Relaxed structures from a DFT study of Mn at the Σ11 (113)[1-10] symmetric tilt grain boundary in fcc Rh

They can include metastable forms and reference structures, such as a clean host or a free molecule. Learned potentials proposed many of the starting structures, and made any amorphous part.

A periodic cell (MnRh167, net moment 2.5 μB), relaxed in r2SCAN with the first 21 atoms held:
168
Lattice="9.4061 4.4566 0 0 8.9132 0 0 0 27.7499" pbc="T T T"
Rh 1.344 3.24 0
Rh 4.031 3.24 0
Rh 6.719 3.24 0
Rh 0 7.696 0
Rh 2.687 7.696 0
Rh 5.375 7.696 0
Rh 8.062 7.696 0
Rh 0 1.211 1.266
Rh 1.344 5.667 1.266
Rh 4.031 5.668 1.266
Rh 6.719 5.668 1.266
Rh 2.687 10.124 1.266
Rh 5.375 10.124 1.266
Rh 8.062 10.124 1.266
Rh 0 1.211 26.484
Rh 1.344 5.667 26.484
Rh 4.031 5.668 26.484
Rh 6.719 5.668 26.484
Rh 2.687 10.124 26.484
Rh 5.375 10.124 26.484
Rh 8.062 10.124 26.484
Rh 2.686 3.65 2.326
Rh 5.373 3.651 2.327
Rh 1.342 8.106 2.326
Rh 4.03 8.106 2.326
Rh 6.717 8.107 2.327
Rh 9.404 8.107 2.326
Rh 8.06 12.562 2.326
Rh 1.343 1.629 3.506
Rh 2.687 6.085 3.508
Rh 5.376 6.086 3.509
Rh 8.061 6.086 3.507
Rh 4.031 10.543 3.507
Rh 6.716 10.543 3.509
Rh 9.405 10.542 3.508
Rh 1.343 4.053 4.647
Rh 4.03 4.053 4.646
Rh 6.718 4.053 4.646
Rh 2.686 8.509 4.645
Rh 5.373 8.509 4.646
Rh 8.061 8.51 4.646
Rh 9.405 12.966 4.645
Rh -0.001 2.028 5.79
Rh 2.684 2.028 5.79
Rh 1.342 6.485 5.792
Rh 4.029 6.484 5.791
Rh 6.718 6.486 5.795
Rh 5.37 10.942 5.795
Rh 8.06 10.941 5.791
Rh 2.686 4.46 6.94
Rh 5.375 4.461 6.938
Rh 8.063 4.46 6.935
Rh 1.342 8.918 6.94
Rh 4.028 8.917 6.935
Rh 6.716 8.918 6.938
Rh 9.405 8.917 6.94
Rh 1.343 2.439 8.089
Rh 4.037 2.435 8.075
Rh 2.688 6.892 8.084
Rh 5.374 6.892 8.084
Rh 8.056 6.891 8.075
Rh 6.718 11.348 8.083
Rh 9.405 11.348 8.084
Rh 0.001 0.416 9.229
Rh 1.342 4.87 9.241
Rh 4.029 4.868 9.232
Rh 6.719 4.865 9.233
Rh 2.683 9.329 9.229
Rh 5.372 9.322 9.233
Rh 8.062 9.324 9.232
Rh 0.005 2.839 10.367
Rh 2.679 2.839 10.367
Rh 5.369 2.838 10.367
Rh 1.342 7.283 10.37
Rh 4.029 7.301 10.363
Rh 6.721 7.294 10.367
Rh 8.06 11.757 10.363
Rh 8.071 5.28 11.548
Rh 4.02 9.737 11.548
Rh 1.342 0.815 11.553
Rh 0 5.27 11.554
Rh 2.684 5.27 11.554
Rh 5.371 5.272 11.551
Rh 6.719 9.729 11.551
Mn 1.341 3.244 12.632
Rh 4.027 3.247 12.606
Rh 6.726 3.256 12.607
Rh 2.686 7.711 12.613
Rh 5.363 7.713 12.607
Rh 8.061 7.704 12.606
Rh 9.402 12.168 12.613
Rh 1.34 5.692 13.882
Rh 4.024 5.672 13.868
Rh 6.714 5.683 13.874
Rh 9.393 5.687 13.872
Rh 2.693 10.145 13.871
Rh 5.372 10.139 13.874
Rh 8.061 10.128 13.868
Rh 1.34 3.271 15.13
Rh 4.026 3.256 15.139
Rh 6.718 3.253 15.14
Rh 2.687 7.712 15.144
Rh 5.368 7.71 15.14
Rh 8.061 7.713 15.139
Rh 9.4 12.168 15.145
Rh 1.342 0.824 16.186
Rh 0.001 5.274 16.198
Rh 2.684 5.273 16.198
Rh 5.374 5.274 16.198
Rh 8.062 5.274 16.201
Rh 4.028 9.73 16.201
Rh 6.716 9.73 16.198
Rh 2.688 2.834 17.386
Rh 5.373 2.838 17.378
Rh 1.341 7.293 17.382
Rh 4.03 7.293 17.383
Rh 6.716 7.294 17.378
Rh 9.401 7.291 17.386
Rh 8.059 11.75 17.383
Rh -0.001 0.41 18.519
Rh 1.342 4.868 18.52
Rh 4.03 4.869 18.52
Rh 6.716 4.869 18.521
Rh 2.684 9.324 18.519
Rh 5.373 9.325 18.521
Rh 8.06 9.325 18.52
Rh 1.343 2.437 19.665
Rh 4.029 2.438 19.663
Rh 2.687 6.894 19.666
Rh 5.374 6.894 19.666
Rh 8.062 6.895 19.663
Rh 6.717 11.351 19.666
Rh 9.405 11.351 19.666
Rh 2.685 4.461 20.812
Rh 5.373 4.461 20.812
Rh 8.06 4.461 20.812
Rh 1.342 8.918 20.812
Rh 4.029 8.918 20.812
Rh 6.717 8.918 20.812
Rh 9.404 8.918 20.812
Rh 2.685 2.028 21.959
Rh 1.341 6.485 21.958
Rh 4.029 6.484 21.959
Rh 6.717 6.485 21.957
Rh 9.404 6.485 21.958
Rh 5.371 10.942 21.957
Rh 8.06 10.941 21.959
Rh 1.342 4.055 23.103
Rh 4.029 4.054 23.103
Rh 6.717 4.054 23.103
Rh 2.686 8.511 23.103
Rh 5.373 8.511 23.103
Rh 8.061 8.511 23.103
Rh 9.404 12.968 23.103
Rh 1.342 1.63 24.243
Rh 2.686 6.086 24.243
Rh 5.373 6.086 24.244
Rh 8.061 6.086 24.243
Rh 4.03 10.543 24.243
Rh 6.717 10.542 24.244
Rh 9.405 10.542 24.243
Rh 2.686 3.649 25.424
Rh 5.373 3.649 25.424
Rh 1.341 8.106 25.424
Rh 4.029 8.106 25.424
Rh 6.716 8.105 25.424
Rh 9.404 8.106 25.424
Rh 8.06 12.562 25.424

A periodic cell (MnRh167, net moment 2.1 μB), relaxed in r2SCAN with the first 21 atoms held:
168
Lattice="9.4061 4.4566 0 0 8.9132 0 0 0 27.7499" pbc="T T T"
Rh 1.344 3.24 0
Rh 4.031 3.24 0
Rh 6.719 3.24 0
Rh 0 7.696 0
Rh 2.687 7.696 0
Rh 5.375 7.696 0
Rh 8.062 7.696 0
Rh 0 1.211 1.266
Rh 1.344 5.667 1.266
Rh 4.031 5.668 1.266
Rh 6.719 5.668 1.266
Rh 2.687 10.124 1.266
Rh 5.375 10.124 1.266
Rh 8.062 10.124 1.266
Rh 0 1.211 26.484
Rh 1.344 5.667 26.484
Rh 4.031 5.668 26.484
Rh 6.719 5.668 26.484
Rh 2.687 10.124 26.484
Rh 5.375 10.124 26.484
Rh 8.062 10.124 26.484
Rh 2.686 3.65 2.326
Rh 5.373 3.651 2.325
Rh 1.342 8.106 2.325
Rh 4.029 8.106 2.325
Rh 6.717 8.107 2.325
Rh 9.405 8.107 2.325
Rh 8.061 12.563 2.325
Rh 1.343 1.63 3.506
Rh 2.687 6.086 3.507
Rh 5.375 6.086 3.507
Rh 8.065 6.086 3.51
Rh 4.03 10.543 3.506
Rh 6.715 10.543 3.51
Rh 9.405 10.542 3.507
Rh 1.343 4.053 4.648
Rh 4.03 4.053 4.648
Rh 6.718 4.054 4.646
Rh 0 8.51 4.644
Rh 2.686 8.51 4.648
Rh 5.372 8.51 4.644
Rh 8.06 8.51 4.646
Rh 2.685 2.031 5.791
Rh 1.341 6.485 5.791
Rh 4.03 6.485 5.791
Rh 6.716 6.485 5.791
Rh 9.4 6.485 5.785
Rh 5.376 10.942 5.785
Rh 8.06 10.941 5.791
Rh 2.686 4.462 6.946
Rh 5.374 4.462 6.94
Rh 8.062 4.46 6.941
Rh 1.345 8.922 6.937
Rh 4.027 8.922 6.938
Rh 6.716 8.916 6.942
Rh 9.405 8.918 6.94
Rh 1.344 2.437 8.087
Rh 4.029 2.437 8.087
Rh 2.687 6.885 8.081
Rh 5.376 6.903 8.079
Rh 8.064 6.896 8.083
Rh 6.715 11.352 8.083
Rh 9.404 11.36 8.079
Rh 0.006 0.421 9.23
Rh 1.345 4.865 9.232
Rh 4.026 4.865 9.232
Rh 6.716 4.871 9.229
Rh 2.686 9.327 9.235
Rh 5.366 9.334 9.23
Rh 8.062 9.328 9.229
Rh -0.001 2.837 10.366
Mn 2.685 2.841 10.363
Rh 5.371 2.838 10.367
Rh 1.342 7.294 10.368
Rh 4.028 7.294 10.368
Rh 6.705 7.294 10.367
Rh 8.072 11.75 10.368
Rh 1.344 0.822 11.548
Rh 0.005 5.263 11.546
Rh 2.686 5.27 11.548
Rh 5.367 5.263 11.546
Rh 8.062 5.272 11.548
Rh 4.028 9.736 11.548
Rh 6.716 9.728 11.548
Rh 1.346 3.257 12.603
Rh 4.024 3.257 12.602
Rh 6.717 3.253 12.608
Rh 2.685 7.724 12.612
Rh 5.372 7.703 12.612
Rh 8.059 7.709 12.608
Rh 9.403 12.159 12.613
Rh 1.342 5.68 13.874
Rh 4.025 5.68 13.874
Rh 6.712 5.686 13.868
Rh 9.4 5.685 13.873
Rh 2.684 10.137 13.861
Rh 5.373 10.142 13.873
Rh 8.062 10.142 13.868
Rh 1.342 3.251 15.142
Rh 4.027 3.251 15.142
Rh 6.715 3.254 15.14
Rh 2.684 7.707 15.14
Rh 5.372 7.712 15.142
Rh 8.059 7.711 15.14
Rh 9.402 12.168 15.142
Rh 1.341 0.816 16.198
Rh 2.686 5.273 16.198
Rh 5.374 5.272 16.2
Rh 8.06 5.272 16.198
Rh 4.031 9.729 16.198
Rh 6.718 9.728 16.198
Rh 9.404 9.728 16.2
Rh 2.685 2.838 17.377
Rh 5.374 2.835 17.381
Rh 1.342 7.292 17.38
Rh 4.029 7.292 17.38
Rh 6.717 7.291 17.381
Rh 9.402 7.291 17.381
Rh 8.06 11.748 17.381
Rh 1.342 4.868 18.521
Rh 4.03 4.867 18.521
Rh 6.717 4.867 18.52
Rh 9.404 4.867 18.52
Rh 2.686 9.324 18.519
Rh 5.373 9.324 18.52
Rh 8.06 9.323 18.52
Rh 1.344 2.437 19.663
Rh 4.029 2.437 19.663
Rh 2.686 6.894 19.665
Rh 5.374 6.893 19.666
Rh 8.062 6.893 19.666
Rh 6.717 11.35 19.666
Rh 9.405 11.35 19.666
Rh 2.686 4.461 20.811
Rh 5.373 4.46 20.812
Rh 8.061 4.461 20.812
Rh 1.342 8.918 20.811
Rh 4.029 8.918 20.811
Rh 6.717 8.917 20.812
Rh 9.405 8.917 20.812
Rh 2.685 2.028 21.958
Rh 1.341 6.484 21.958
Rh 4.029 6.484 21.958
Rh 6.716 6.484 21.958
Rh 9.403 6.484 21.959
Rh 5.372 10.941 21.959
Rh 8.06 10.941 21.959
Rh 1.342 4.054 23.103
Rh 4.03 4.054 23.103
Rh 6.717 4.054 23.103
Rh 2.686 8.511 23.103
Rh 5.373 8.511 23.103
Rh 8.061 8.511 23.103
Rh 9.405 12.967 23.103
Rh 1.343 1.629 24.243
Rh 2.686 6.086 24.243
Rh 5.374 6.085 24.243
Rh 8.061 6.086 24.243
Rh 4.03 10.542 24.243
Rh 6.718 10.542 24.243
Rh 9.405 10.542 24.243
Rh 2.685 3.649 25.424
Rh 5.372 3.649 25.425
Rh 1.342 8.106 25.424
Rh 4.029 8.106 25.424
Rh 6.716 8.105 25.425
Rh 9.404 8.105 25.424
Rh 8.06 12.562 25.425

A periodic cell (MnRh167, net moment 1.9 μB), relaxed in r2SCAN with the first 21 atoms held:
168
Lattice="9.4061 4.4566 0 0 8.9132 0 0 0 27.7499" pbc="T T T"
Rh 1.344 3.24 0
Rh 4.031 3.24 0
Rh 6.719 3.24 0
Rh 0 7.696 0
Rh 2.687 7.696 0
Rh 5.375 7.696 0
Rh 8.062 7.696 0
Rh 0 1.211 1.266
Rh 1.344 5.667 1.266
Rh 4.031 5.668 1.266
Rh 6.719 5.668 1.266
Rh 2.687 10.124 1.266
Rh 5.375 10.124 1.266
Rh 8.062 10.124 1.266
Rh 0 1.211 26.484
Rh 1.344 5.667 26.484
Rh 4.031 5.668 26.484
Rh 6.719 5.668 26.484
Rh 2.687 10.124 26.484
Rh 5.375 10.124 26.484
Rh 8.062 10.124 26.484
Rh 2.686 3.65 2.326
Rh 5.374 3.651 2.327
Rh 1.342 8.107 2.325
Rh 4.029 8.107 2.325
Rh 6.716 8.107 2.328
Rh 9.404 8.106 2.326
Rh 8.061 12.563 2.325
Rh 1.343 1.629 3.507
Rh 0 6.085 3.506
Rh 2.687 6.085 3.506
Rh 5.374 6.086 3.507
Rh 8.062 6.087 3.507
Rh 4.03 10.543 3.507
Rh 6.718 10.543 3.507
Rh 1.342 4.053 4.646
Rh 4.03 4.053 4.646
Rh 6.72 4.054 4.648
Rh 0 8.51 4.644
Rh 2.685 8.509 4.644
Rh 5.371 8.51 4.648
Rh 8.061 8.509 4.646
Rh 2.685 2.028 5.792
Rh 1.342 6.486 5.793
Rh 4.028 6.485 5.789
Rh 6.715 6.486 5.79
Rh 9.404 6.485 5.792
Rh 5.374 10.943 5.79
Rh 8.061 10.942 5.789
Rh 2.687 4.46 6.937
Rh 5.373 4.461 6.937
Rh 8.055 4.46 6.929
Rh 1.342 8.919 6.939
Rh 4.035 8.917 6.929
Rh 6.717 8.917 6.937
Rh 9.404 8.917 6.937
Rh 1.343 2.438 8.09
Rh 4.032 2.436 8.084
Rh 0 6.898 8.082
Rh 2.686 6.898 8.082
Rh 5.374 6.891 8.088
Rh 8.06 6.893 8.084
Rh 6.719 11.348 8.088
Rh 0.001 0.415 9.228
Rh 1.342 4.864 9.227
Rh 4.03 4.876 9.226
Rh 6.72 4.871 9.23
Rh 2.683 9.328 9.229
Rh 5.371 9.327 9.23
Rh 8.06 9.333 9.226
Rh 2.684 2.831 10.368
Rh 5.373 2.838 10.369
Rh 1.342 7.296 10.371
Rh 4.02 7.301 10.371
Rh 6.717 7.295 10.369
Rh 9.405 7.288 10.368
Rh 8.07 11.758 10.371
Mn 1.342 0.82 11.549
Rh 8.065 5.272 11.549
Rh 4.025 9.729 11.55
Rh 0 5.273 11.551
Rh 2.685 5.272 11.55
Rh 5.361 5.273 11.551
Rh 6.729 9.73 11.551
Rh 1.341 3.246 12.604
Rh 4.021 3.247 12.606
Rh 6.718 3.255 12.608
Rh 0.001 7.719 12.607
Rh 2.681 7.719 12.607
Rh 5.371 7.712 12.608
Rh 8.067 7.703 12.606
Rh 1.34 5.689 13.877
Rh 4.027 5.675 13.881
Rh 6.718 5.681 13.875
Rh 9.405 5.686 13.879
Rh 2.681 10.143 13.879
Rh 5.368 10.137 13.875
Rh 8.059 10.131 13.881
Rh 1.34 3.248 15.138
Rh 4.03 3.259 15.138
Rh 6.717 3.255 15.139
Rh 2.684 7.716 15.136
Rh 5.37 7.712 15.139
Rh 8.057 7.715 15.138
Rh 9.403 12.172 15.136
Rh 1.342 0.819 16.199
Rh 0 5.274 16.198
Rh 2.685 5.274 16.198
Rh 5.373 5.274 16.201
Rh 8.058 5.273 16.206
Rh 4.032 9.73 16.206
Rh 6.718 9.731 16.201
Rh 2.686 2.836 17.382
Rh 5.374 2.837 17.381
Rh 1.342 7.292 17.381
Rh 4.028 7.292 17.381
Rh 6.715 7.294 17.38
Rh 9.404 7.293 17.382
Rh 8.062 11.749 17.381
Rh 1.342 4.868 18.521
Rh 4.029 4.868 18.521
Rh 6.718 4.869 18.518
Rh 9.405 4.868 18.522
Rh 2.685 9.324 18.522
Rh 5.372 9.326 18.518
Rh 8.061 9.325 18.521
Rh 1.343 2.438 19.666
Rh 4.03 2.438 19.666
Rh -0.001 6.894 19.666
Rh 2.686 6.895 19.666
Rh 5.374 6.895 19.666
Rh 8.061 6.894 19.666
Rh 6.718 11.351 19.666
Rh 2.686 4.461 20.813
Rh 5.374 4.462 20.811
Rh 8.06 4.461 20.813
Rh 1.342 8.918 20.814
Rh 4.029 8.918 20.813
Rh 6.716 8.918 20.811
Rh 9.404 8.918 20.812
Rh 2.685 2.028 21.958
Rh 1.341 6.484 21.959
Rh 4.029 6.485 21.958
Rh 6.716 6.486 21.958
Rh 9.403 6.485 21.958
Rh 5.372 10.942 21.959
Rh 8.06 10.941 21.958
Rh 1.342 4.054 23.104
Rh 4.029 4.054 23.104
Rh 6.717 4.055 23.103
Rh 2.686 8.511 23.104
Rh 5.373 8.512 23.103
Rh 8.061 8.511 23.104
Rh 9.404 12.968 23.104
Rh 1.342 1.629 24.243
Rh 2.686 6.086 24.243
Rh 5.373 6.086 24.243
Rh 8.061 6.086 24.243
Rh 4.03 10.542 24.244
Rh 6.717 10.543 24.243
Rh 9.405 10.543 24.244
Rh 2.686 3.649 25.425
Rh 5.373 3.649 25.425
Rh 1.341 8.106 25.424
Rh 4.029 8.106 25.425
Rh 6.716 8.106 25.425
Rh 9.404 8.105 25.424
Rh 8.06 12.562 25.425

A periodic cell (MnRh167, net moment 2.5 μB), relaxed in r2SCAN with the first 21 atoms held:
168
Lattice="9.4061 4.4566 0 0 8.9132 0 0 0 27.7499" pbc="T T T"
Rh 1.344 3.24 0
Rh 4.031 3.24 0
Rh 6.719 3.24 0
Rh 0 7.696 0
Rh 2.687 7.696 0
Rh 5.375 7.696 0
Rh 8.062 7.696 0
Rh 0 1.211 1.266
Rh 1.344 5.667 1.266
Rh 4.031 5.668 1.266
Rh 6.719 5.668 1.266
Rh 2.687 10.124 1.266
Rh 5.375 10.124 1.266
Rh 8.062 10.124 1.266
Rh 0 1.211 26.484
Rh 1.344 5.667 26.484
Rh 4.031 5.668 26.484
Rh 6.719 5.668 26.484
Rh 2.687 10.124 26.484
Rh 5.375 10.124 26.484
Rh 8.062 10.124 26.484
Rh 2.686 3.65 2.325
Rh 5.373 3.65 2.324
Rh 1.341 8.107 2.325
Rh 4.03 8.107 2.325
Rh 6.717 8.107 2.326
Rh 9.405 8.107 2.324
Rh 8.06 12.564 2.326
Rh 1.343 1.63 3.507
Rh 2.687 6.086 3.507
Rh 5.375 6.086 3.507
Rh 8.062 6.087 3.508
Rh 4.03 10.543 3.506
Rh 6.718 10.544 3.508
Rh 9.405 10.543 3.507
Rh 1.342 4.053 4.646
Rh 4.03 4.053 4.645
Rh 6.718 4.054 4.646
Rh 2.686 8.51 4.644
Rh 5.374 8.51 4.645
Rh 8.06 8.511 4.646
Rh 9.405 12.967 4.645
Rh 2.685 2.029 5.791
Rh 1.342 6.485 5.79
Rh 4.028 6.486 5.79
Rh 6.716 6.486 5.791
Rh 9.404 6.487 5.791
Rh 5.372 10.943 5.791
Rh 8.06 10.943 5.791
Rh 2.686 4.462 6.937
Rh 5.374 4.461 6.936
Rh 8.063 4.463 6.939
Rh 1.343 8.919 6.935
Rh 4.029 8.919 6.935
Rh 6.715 8.919 6.939
Rh 9.404 8.918 6.937
Rh 1.342 2.437 8.083
Rh 4.031 2.437 8.084
Rh 0 6.894 8.079
Rh 2.687 6.895 8.084
Rh 5.373 6.894 8.079
Rh 8.06 6.895 8.084
Rh 6.719 11.352 8.084
Rh 1.341 4.869 9.227
Rh 4.031 4.869 9.227
Rh 6.717 4.869 9.228
Rh 9.399 4.87 9.221
Rh 2.686 9.328 9.228
Rh 5.378 9.327 9.221
Rh 8.06 9.325 9.228
Rh -0.001 2.839 10.371
Rh 2.685 2.832 10.372
Rh 5.372 2.839 10.371
Rh 1.345 7.297 10.367
Rh 4.026 7.297 10.367
Rh 6.713 7.292 10.372
Rh 8.063 11.749 10.372
Rh 1.342 0.819 11.549
Rh 2.686 5.259 11.539
Rh 5.377 5.283 11.542
Rh 8.065 5.277 11.549
Rh 4.03 9.732 11.549
Rh 6.713 9.733 11.549
Rh 9.401 9.74 11.541
Rh 1.35 3.26 12.612
Rh 4.019 3.261 12.611
Rh 6.714 3.257 12.61
Rh 0.006 7.721 12.61
Rh 2.685 7.703 12.612
Rh 5.364 7.721 12.61
Rh 8.061 7.714 12.61
Rh 1.334 5.679 13.873
Rh 4.033 5.679 13.873
Rh 6.705 5.683 13.874
Rh 9.391 5.693 13.873
Mn 2.684 10.095 13.874
Rh 5.382 10.149 13.874
Rh 8.068 10.14 13.874
Rh 1.349 3.26 15.138
Rh 4.019 3.26 15.138
Rh 6.713 3.257 15.14
Rh 0.005 7.721 15.14
Rh 2.684 7.702 15.138
Rh 5.363 7.721 15.14
Rh 8.061 7.714 15.14
Rh 1.341 0.819 16.2
Rh 2.686 5.26 16.209
Rh 5.377 5.284 16.207
Rh 8.065 5.278 16.2
Rh 4.03 9.733 16.199
Rh 6.713 9.734 16.2
Rh 9.401 9.741 16.207
Rh -0.001 2.839 17.378
Rh 2.685 2.832 17.376
Rh 5.371 2.839 17.377
Rh 1.345 7.297 17.382
Rh 4.026 7.297 17.382
Rh 6.713 7.292 17.377
Rh 8.064 11.749 17.377
Rh 1.341 4.868 18.523
Rh 4.031 4.868 18.523
Rh 6.717 4.867 18.522
Rh 9.399 4.869 18.529
Rh 2.685 9.326 18.522
Rh 5.378 9.326 18.529
Rh 8.06 9.324 18.521
Rh 1.342 2.438 19.666
Rh 4.031 2.438 19.665
Rh 0 6.894 19.67
Rh 2.687 6.895 19.666
Rh 5.373 6.895 19.67
Rh 8.06 6.895 19.665
Rh 6.719 11.352 19.665
Rh 2.686 4.461 20.812
Rh 5.374 4.461 20.813
Rh 8.063 4.462 20.81
Rh 1.343 8.919 20.814
Rh 4.029 8.919 20.814
Rh 6.715 8.919 20.81
Rh 9.404 8.918 20.813
Rh 2.685 2.028 21.959
Rh 1.342 6.485 21.96
Rh 4.028 6.485 21.96
Rh 6.716 6.486 21.959
Rh 9.404 6.486 21.959
Rh 5.372 10.943 21.959
Rh 8.06 10.942 21.959
Rh 1.342 4.055 23.104
Rh 4.03 4.055 23.104
Rh 6.718 4.055 23.103
Rh 2.686 8.511 23.105
Rh 5.373 8.511 23.104
Rh 8.06 8.512 23.103
Rh 9.404 12.968 23.104
Rh 1.342 1.63 24.244
Rh 2.686 6.086 24.243
Rh 5.374 6.086 24.244
Rh 8.061 6.087 24.243
Rh 4.03 10.543 24.244
Rh 6.717 10.543 24.243
Rh 9.404 10.543 24.243
Rh 2.686 3.649 25.425
Rh 5.372 3.649 25.426
Rh 1.341 8.105 25.425
Rh 4.029 8.106 25.425
Rh 6.717 8.106 25.424
Rh 9.404 8.105 25.426
Rh 8.06 12.563 25.424

A slab (MnRh167, net moment 2.8 μB), relaxed in r2SCAN with the first 21 atoms held:
168
Lattice="9.4061 4.4566 0 0 8.9132 0 0 0 39.15" pbc="T T F"
Rh 1.341 5.662 18.885
Rh 4.028 5.662 18.885
Rh 6.716 5.662 18.885
Rh 9.403 5.662 18.885
Rh 2.685 10.119 18.885
Rh 5.372 10.119 18.885
Rh 8.059 10.119 18.885
Rh 1.341 3.236 20.149
Rh 4.028 3.236 20.149
Rh 6.716 3.236 20.149
Rh 2.685 7.693 20.149
Rh 5.372 7.693 20.149
Rh 8.059 7.693 20.149
Rh 9.403 12.149 20.149
Rh 1.341 5.663 21.413
Rh 4.028 5.664 21.413
Rh 6.716 5.664 21.413
Rh 9.403 5.664 21.413
Rh 2.685 10.12 21.413
Rh 5.372 10.12 21.413
Rh 8.059 10.12 21.413
Rh 1.339 5.701 6.479
Rh 4.027 5.701 6.479
Rh 6.714 5.701 6.479
Rh 9.402 5.701 6.479
Rh 2.683 10.158 6.479
Rh 5.371 10.158 6.479
Rh 8.058 10.158 6.479
Rh 1.341 3.256 7.441
Rh 4.028 3.256 7.441
Rh 6.716 3.256 7.441
Rh 2.685 7.712 7.441
Rh 5.372 7.713 7.441
Rh 8.06 7.712 7.441
Rh 9.403 12.169 7.441
Rh 1.34 0.791 8.648
Rh 2.684 5.247 8.648
Rh 5.371 5.248 8.648
Rh 8.059 5.247 8.648
Rh 4.028 9.704 8.648
Rh 6.715 9.704 8.648
Rh 9.403 9.704 8.648
Rh 2.684 2.836 9.777
Rh 5.371 2.836 9.777
Rh 1.34 7.292 9.777
Rh 4.027 7.292 9.777
Rh 6.715 7.292 9.777
Rh 9.402 7.292 9.777
Rh 8.059 11.749 9.777
Rh 1.341 4.864 10.913
Rh 4.028 4.865 10.913
Rh 6.716 4.864 10.913
Rh 9.403 4.864 10.913
Rh 2.684 9.321 10.913
Rh 5.372 9.321 10.913
Rh 8.059 9.321 10.913
Rh 1.34 2.433 12.053
Rh 4.027 2.433 12.053
Rh 2.683 6.89 12.053
Rh 5.371 6.89 12.053
Rh 8.058 6.89 12.053
Rh 6.715 11.346 12.053
Rh 9.402 11.346 12.053
Rh 2.683 4.458 13.217
Rh 5.37 4.458 13.217
Rh 8.058 4.458 13.217
Rh 1.339 8.915 13.217
Rh 4.027 8.915 13.217
Rh 6.714 8.915 13.217
Rh 9.402 8.915 13.217
Rh 2.683 2.026 14.352
Rh 1.339 6.483 14.352
Rh 4.027 6.483 14.352
Rh 6.714 6.483 14.352
Rh 9.402 6.483 14.352
Rh 5.37 10.939 14.352
Rh 8.058 10.939 14.352
Rh 1.34 4.048 15.504
Rh 4.027 4.048 15.504
Rh 6.715 4.048 15.504
Rh 2.684 8.505 15.505
Rh 5.371 8.505 15.504
Rh 8.059 8.505 15.504
Rh 9.402 12.961 15.504
Rh 1.34 1.623 16.642
Rh 2.684 6.08 16.642
Rh 5.371 6.08 16.642
Rh 8.059 6.08 16.642
Rh 4.027 10.537 16.642
Rh 6.715 10.536 16.642
Rh 9.402 10.537 16.642
Rh 2.684 3.644 17.821
Rh 5.371 3.644 17.821
Rh 1.34 8.1 17.822
Rh 4.027 8.1 17.821
Rh 6.715 8.1 17.822
Rh 9.402 8.101 17.822
Rh 8.059 12.557 17.822
Rh 2.683 3.645 22.473
Rh 5.371 3.646 22.473
Rh 1.34 8.101 22.472
Rh 4.027 8.101 22.472
Rh 6.715 8.102 22.474
Rh 9.402 8.102 22.472
Rh 8.058 12.558 22.473
Rh 1.34 1.626 23.653
Rh 2.684 6.082 23.655
Rh 5.372 6.082 23.655
Rh 8.062 6.083 23.658
Rh 4.027 10.539 23.653
Rh 6.711 10.539 23.658
Rh 9.401 10.539 23.655
Rh 1.34 4.051 24.797
Rh 4.027 4.051 24.797
Rh 6.716 4.053 24.797
Rh 2.684 8.509 24.799
Rh 5.369 8.508 24.796
Rh 8.058 8.509 24.798
Rh 9.405 12.965 24.796
Rh 2.683 2.03 25.936
Rh 1.339 6.483 25.933
Rh 4.027 6.483 25.933
Rh 6.713 6.483 25.933
Rh 9.398 6.484 25.93
Rh 5.374 10.94 25.93
Rh 8.059 10.94 25.933
Rh 2.683 4.457 27.103
Rh 5.37 4.461 27.098
Rh 8.06 4.459 27.099
Rh 1.345 8.92 27.1
Rh 4.022 8.92 27.1
Rh 6.713 8.916 27.099
Rh 9.403 8.917 27.097
Rh 1.337 2.435 28.238
Rh 4.031 2.435 28.239
Rh 2.684 6.879 28.236
Rh 5.373 6.901 28.232
Rh 8.058 6.893 28.238
Rh 6.716 11.349 28.238
Rh 9.401 11.357 28.232
Rh 0.006 0.415 29.375
Rh 1.345 4.857 29.378
Rh 4.022 4.857 29.377
Rh 6.716 4.865 29.368
Rh 2.684 9.329 29.389
Rh 5.361 9.328 29.375
Rh 8.058 9.322 29.368
Mn 2.684 2.829 30.491
Rh 5.371 2.825 30.5
Rh 1.338 7.272 30.5
Rh 4.029 7.272 30.499
Rh 6.704 7.275 30.502
Rh 9.403 7.281 30.5
Rh 8.07 11.731 30.502
Rh 1.336 0.836 31.729
Rh 0.001 5.272 31.702
Rh 2.685 5.272 31.722
Rh 5.369 5.273 31.702
Rh 8.058 5.279 31.709
Rh 4.034 9.75 31.729
Rh 6.718 9.736 31.707
Rh 1.347 3.25 32.653
Rh 4.02 3.25 32.652
Rh 6.716 3.262 32.668
Rh 0.004 7.725 32.669
Rh 2.684 7.742 32.661
Rh 5.363 7.725 32.669
Rh 8.056 7.717 32.668
